Relaxed structures from a DFT study of the aqueous cleavage of the Si-Cl bond of SiH2(SiH3)-Cl (a cluster model of silicon after a halogen's etch) by water; 3 further explicit waters

They can include metastable forms and fragments. Learned potentials proposed many of the starting structures.

The reactants' complex (1 Cl, 13 H, 4 O and 2 Si atoms, singlet), relaxed in B3LYP-D4 in a continuum of water:
20
pbc="F F F"
Si -2.798 -1.024 0.066
Si -0.846 -1.526 1.261
Cl -1.099 -3.573 1.902
O 0.163 1.124 -2.069
O 2.829 0.776 -1.537
O -0.381 0.88 0.554
O 2.314 1.009 1.16
H -3.467 0.162 0.66
H -3.747 -2.168 0.092
H -2.456 -0.724 -1.348
H 0.396 -1.619 0.469
H -0.67 -0.833 2.552
H -0.165 0.358 -2.565
H 1.141 0.986 -1.99
H 2.752 0.863 -0.555
H 3.394 1.514 -1.814
H -0.96 1.593 0.864
H -0.274 1.011 -0.428
H 2.541 0.213 1.664
H 1.333 0.977 1.061

The products' complex (1 Cl, 13 H, 4 O and 2 Si atoms, singlet), relaxed in B3LYP-D4 in a continuum of water:
20
pbc="F F F"
Si -2.54 0.016 -0.768
Si -0.765 0.959 -1.989
Cl 0.85 -2.709 -1.549
O -0.072 1.631 2.328
O 1.895 -1.945 1.263
O 0.708 0.299 -1.538
O 1.735 0.559 0.833
H -2.259 0.107 0.691
H -3.796 0.76 -1.054
H -2.743 -1.412 -1.123
H -0.973 0.77 -3.449
H -0.643 2.409 -1.704
H -0.921 1.172 2.213
H 1.84 -0.444 1.076
H 2.806 -2.263 1.371
H 1.595 -2.297 0.383
H 1.35 0.555 -0.107
H 0.122 1.567 3.278
H 1.027 0.966 1.448
H 0.784 -0.7 -1.603

An intermediate (1 Cl, 13 H, 4 O and 2 Si atoms, singlet), relaxed in B3LYP-D4 in a continuum of water:
20
pbc="F F F"
Si -0.292 -0.574 -2.009
Si 0.55 1.57 -1.579
Cl 0.59 1.915 -3.951
O -0.576 -1.679 2.186
O 1.869 -0.594 1.424
O -1.693 0.781 1.534
O 0.568 1.425 0.353
H -0.549 -1.365 -0.774
H 0.675 -1.335 -2.844
H -1.573 -0.469 -2.757
H 2.006 1.798 -1.538
H -0.371 2.714 -1.446
H -0.678 -2.012 3.092
H -0.877 -2.406 1.616
H 2.301 -1.166 0.77
H 1.07 -1.093 1.716
H -2.421 0.66 0.904
H -0.333 1.267 0.781
H 1.152 0.691 0.728
H -1.421 -0.13 1.794

A reactant or product on its own (1 Cl, 5 H and 2 Si atoms, singlet), relaxed in B3LYP-D4 in a continuum of water:
8
pbc="F F F"
Si -0.39 0.419 -1.075
Si 0.31 -0.227 1.068
Cl 1.082 -2.183 0.932
H 0.766 0.364 -2.006
H -1.452 -0.507 -1.543
H -0.924 1.805 -1.026
H 1.406 0.615 1.602
H -0.799 -0.286 2.048
